Relaxed structures: amorphous Sn75Ga13Zn12 oxide

A learned potential made each cell by melting and quenching, and DFT then relaxed it at 0 K.

A cell of the glass, with its volume free (Ga4O64Sn27Zn4), relaxed in r2SCAN+rVV10:
99
Lattice="10.7423 0 0 0 10.7423 0 0 0 10.7423" pbc="T T T"
Sn 6.273 8.763 0.115
Sn 3.112 8.831 0.168
O 10.53 1.894 0.259
Sn 8.842 0.493 0.479
O 1.407 9.922 0.45
O 2.369 3.721 0.871
Sn 0.033 8.588 1.047
O 2.908 1.063 1.077
O 5.286 1.658 1.124
O 6.469 4.017 1.058
Ga 1.065 0.822 1.324
O 7.504 9.852 1.269
Sn 0.414 3.813 1.394
O 9.197 4.583 1.386
O 2.017 7.628 1.383
Sn 4.359 3.613 1.468
O 4.229 5.575 1.496
O 9.177 7.404 1.455
O 4.539 9.349 1.575
O 6.559 7.506 1.76
O 10.173 10.569 1.926
O 8.244 1.733 2.003
O 0.645 5.518 2.43
Sn 4.278 0.454 2.46
Sn 7.656 3.568 2.595
Ga 8.022 8.314 2.622
O 0.819 2.271 2.653
Sn 5.218 6.522 2.84
O 4.005 2.652 3.211
O 0.177 8.357 3.188
Sn 1.685 7.028 3.313
Zn 8.988 0.534 3.409
Zn 9.778 5.662 3.518
O 2.559 0.403 3.692
O 6.541 5.282 3.657
O 9.128 3.896 3.928
O 3.481 6.258 3.94
O 5.495 0.16 4.003
O 8.481 7.007 4.1
O 8.289 9.515 4.051
Sn 2.228 2.424 4.152
O 6.722 2.788 4.281
O 1.632 4.224 4.64
O 5.669 7.783 4.561
O 2.615 8.5 4.648
O 0.264 6.53 5.001
O 8.908 1.38 5.097
Ga 1.922 10.129 5.119
Zn 6.631 9.517 5.203
Sn 9.746 8.215 5.27
Sn 5.499 1.638 5.377
O 0.072 9.945 5.446
Sn 6.976 6.347 5.503
O 1.107 1.588 5.638
Sn 8.251 3.25 5.674
Sn 3.884 7.299 5.673
O 3.673 2.246 5.836
Sn 1.082 5.043 6.289
O 8.156 5.084 6.351
O 5.151 5.853 6.417
Sn 10.156 0.84 6.532
O 7.894 8.068 6.462
O 5.837 10.709 6.58
O 2.315 6.599 6.762
O 2.683 10.535 6.788
O 6.8 2.386 6.86
O 9.639 2.848 7.125
Sn 2.301 1.696 7.326
O 4.628 8.129 7.377
O 8.678 10.532 7.413
O 10.367 8.229 7.472
O 2.017 3.696 7.575
O 0.004 5.54 7.829
Sn 6.984 0.71 8.091
Zn 3.701 9.624 8.08
O 0.453 1.226 8.252
Sn 4.679 6.447 8.526
Sn 1.083 7.099 8.478
Sn 8.704 8.746 8.5
O 6.224 5.343 8.854
Sn 9.986 2.789 9.124
O 2.291 8.524 9.075
O 5.751 1.821 9.204
O 2.867 1.926 9.219
O 2.844 5.879 9.207
O 6.941 9.703 9.152
O 8.322 1.575 9.539
Sn 2.489 3.953 9.588
O 8.489 4.23 9.6
Sn 6.492 3.643 9.756
O 7.803 7.376 9.766
O 4.295 10.208 9.819
O 0.448 4.169 10.035
O 4.454 3.727 10.172
O 10.708 7.037 10.203
O 4.763 7.63 10.216
O 9.606 9.619 10.177
Ga 4.231 1.254 10.306
Sn 9.013 5.996 10.62

A cell of the glass, with its volume free (Ga4O63Sn26Zn5), relaxed in r2SCAN+rVV10:
98
Lattice="10.7425 0 0 0 10.7425 0 0 0 10.7425" pbc="T T T"
Ga 2.097 0.186 0.23
O 8.981 1.534 0.233
O 7.792 7.191 0.423
Sn 4.995 4.542 0.543
Zn 5.756 7.453 0.467
O 2.171 2.038 0.556
O 10.538 6.016 0.679
O 2.427 7.827 0.72
Zn 10.682 2.546 0.776
O 2.98 4.861 0.903
Zn 5.426 10.686 1.035
Sn 9.628 10.522 1.096
Sn 7.678 2.617 1.255
O 9.205 3.996 1.271
O 10.291 8.585 1.719
O 5.549 8.856 1.699
O 5.798 5.873 1.85
O 6.39 1.303 2.003
O 0.835 3.746 2.056
O 8.034 9.951 2.146
O 2.015 10.41 2.093
Sn 2.665 3.176 2.183
Sn 8.374 8.041 2.218
O 10.472 1.112 2.345
O 4.606 3.223 2.263
Sn 1.509 8.462 2.378
Sn 10.446 5.215 2.606
O 8.699 6.17 2.837
O 7.199 3.617 2.937
O 1.301 6.498 3.066
Sn 5.166 8.668 3.649
Sn 6.662 5.533 3.68
O 3.128 8.354 3.657
Sn 1.063 0.536 3.753
Sn 5.88 2.219 3.754
O 4.861 10.713 3.775
O 2.152 2.183 3.85
O 7.115 7.837 3.916
O 0.57 9.355 4.03
O 4.891 6.669 4.273
O 10.509 4.515 4.472
Sn 2.875 6.491 4.482
O 5.622 4.156 4.763
O 2.782 4.516 4.875
O 7.422 1.855 5.025
Zn 1.134 3.349 5.201
O 7.899 5.275 5.288
O 10.701 1.149 5.386
O 4.635 2.023 5.37
O 8.827 9.868 5.461
Ga 9.655 5.631 5.649
O 9.436 7.438 5.601
Ga 10.63 8.82 5.607
O 2.378 0.131 5.677
Sn 4.366 0.09 5.739
O 5.579 9.144 5.737
O 1.588 7.313 5.786
Sn 7.577 8.314 5.994
Zn 7.338 3.635 6.107
Sn 4.278 3.946 6.223
Sn 8.753 0.995 6.257
O 8.997 2.947 6.876
O 3.777 5.832 6.959
O 6.627 6.846 6.96
Sn 1.1 0.758 7.149
O 1.082 2.838 7.148
O 0.136 5.402 7.063
O 0.694 9.365 7.195
O 5.967 3.622 7.482
O 7.128 0.786 7.571
O 3.571 2.718 7.644
Sn 1.761 6.69 7.639
O 4.556 0.194 7.77
O 8.393 8.829 7.865
O 9.952 0.535 7.978
Sn 10.243 3.798 8.118
Sn 5.081 6.941 8.105
O 3.354 8.071 8.239
Sn 5.466 1.979 8.515
O 2.098 0.874 8.916
O 8.871 4.999 8.897
Sn 10.265 9.283 8.864
Ga 4.027 9.643 9.009
Sn 7.243 10.094 8.983
O 2.168 5.251 9.053
O 0.603 7.491 9.128
O 5.728 8.734 9.209
Sn 2.424 2.908 9.296
O 0.487 3.296 9.763
O 5.095 6.126 9.932
O 6.225 0.778 10.023
O 4.386 3.022 10.018
O 8.742 9.606 10.203
O 0.446 10.234 10.479
O 6.894 3.989 10.732
Sn 8.566 5.424 10.736
Sn 1.635 6.228 10.714
O 3.788 10.323 10.659
